Relaxed structures: GaAs/Al0.4375Ga0.5625As0.25P0.75 on GaAs(001)

Each layer is strained to the substrate's lattice, and an alloy is one quasirandom cell.

Bulk Al0.4375Ga0.5625As0.25P0.75, strained in its (001) plane (7 Al, 4 As, 9 Ga and 12 P atoms), relaxed in r2SCAN+rVV10:
32
Lattice="7.9917 0 0 0 7.9917 0 0 0 10.71" pbc="T T T"
Al 7.941 7.984 0.644
Al 4.007 4.042 0.719
Al 7.98 4.003 0.682
Ga 4.049 7.942 0.682
P 1.991 4.003 2.017
P 6.001 4.005 2.019
As 1.992 7.987 2.018
P 6.002 7.983 2.022
Al 5.992 2 3.329
Ga 5.999 5.994 3.337
Al 2.001 2.04 3.384
Ga 1.993 5.956 3.389
P 4.017 2.005 4.671
P 7.971 2.002 4.67
P 4.018 5.987 4.676
P 7.969 5.989 4.676
Ga 4.051 3.997 6
Al 7.94 4.002 5.985
Ga 4.043 7.99 5.99
Ga 7.946 7.982 5.982
As 1.992 4.003 7.347
P 6.002 4.003 7.351
As 1.993 7.986 7.351
P 6.001 7.986 7.35
Al 1.953 1.999 8.739
Ga 6.031 2.003 8.659
Ga 5.995 5.989 8.687
Ga 1.998 5.995 8.768
As 4.015 2.003 10.057
P 7.966 2.005 10.06
P 4.018 5.986 10.051
P 7.969 5.986 10.053

A superlattice of the two layers (12 Al, 29 As, 36 Ga and 19 P atoms), relaxed in r2SCAN:
96
Lattice="7.9917 0 0 0 7.9917 0 0 0 33.0175" pbc="T T T"
Ga 0.002 0.003 0.686
Ga 3.994 0 0.68
Ga 4.004 3.996 0.694
Ga 7.984 3.992 0.7
As 1.999 0.001 2.101
As 5.992 0 2.099
As 1.999 3.995 2.103
As 5.992 3.995 2.117
Ga 1.999 1.998 3.516
Ga 5.992 1.994 3.521
Ga 1.998 5.994 3.515
Ga 5.993 5.997 3.519
As 0.001 1.996 4.933
As 3.995 1.996 4.935
As 0.001 5.995 4.932
As 3.995 5.995 4.933
Ga 0.001 0 6.35
Ga 0 3.996 6.348
Ga 3.995 3.996 6.349
Ga 3.995 -0.001 6.351
As 1.997 0 7.764
As 5.994 0 7.764
As 1.997 3.996 7.764
As 5.994 3.996 7.764
Ga 1.998 1.997 9.178
Ga 5.994 1.998 9.179
Ga 1.998 5.995 9.178
Ga 5.994 5.994 9.179
As 0.001 1.997 10.593
As 3.995 1.996 10.593
As 0.001 5.995 10.595
As 3.995 5.996 10.594
Ga 3.996 0 12.013
Ga 7.991 0.001 12.012
Ga 0.003 3.996 12.006
Ga 3.993 3.996 12.005
As 1.997 0.001 13.428
As 5.994 0.001 13.429
As 1.999 3.996 13.427
As 5.993 3.995 13.41
Ga 1.999 1.997 14.846
Ga 5.992 2.008 14.837
Ga 1.997 5.995 14.842
Ga 5.995 5.985 14.832
As 4.001 2.011 16.257
As 7.987 2.008 16.26
As 4.001 5.98 16.252
As 7.986 5.983 16.257
Ga 4.037 7.988 17.645
Al 7.95 7.988 17.648
Al 0.002 3.998 17.69
Al 3.994 3.998 17.693
As 2 0.005 19.016
P 5.991 0.002 18.999
P 1.999 3.993 19.022
P 5.993 3.994 18.998
Al 5.992 1.999 20.324
Ga 5.989 5.995 20.316
Al 2.001 2.039 20.391
Ga 2.002 5.957 20.38
P 4.02 2.005 21.67
P 7.967 2.002 21.667
P 4.021 5.987 21.673
P 7.966 5.988 21.656
Ga 4.052 3.998 22.998
Al 7.939 4.005 22.978
Ga 4.045 7.99 22.988
Ga 7.945 7.979 22.974
As 1.991 4.003 24.345
P 6.004 4.005 24.347
As 1.992 7.986 24.348
P 6.003 7.984 24.348
Al 1.952 1.999 25.74
Ga 6.033 2.003 25.656
Ga 5.996 5.989 25.688
Ga 1.997 5.995 25.767
As 4.018 2.004 27.057
P 7.965 2.004 27.06
P 4.02 5.985 27.052
P 7.968 5.986 27.055
Al 4.012 4.042 28.432
Al 7.976 4.003 28.393
Ga 4.053 7.942 28.395
Al 7.936 7.984 28.357
P 1.99 4.003 29.715
P 6.003 4.006 29.742
As 1.989 7.986 29.722
P 6.004 7.983 29.748
Al 2 2.044 31.079
Al 5.993 2.002 31.057
Ga 1.99 5.952 31.089
Ga 6.003 5.992 31.073
P 4.001 2.007 32.379
P 7.988 2.005 32.379
P 4 5.986 32.389
P 7.988 5.985 32.405
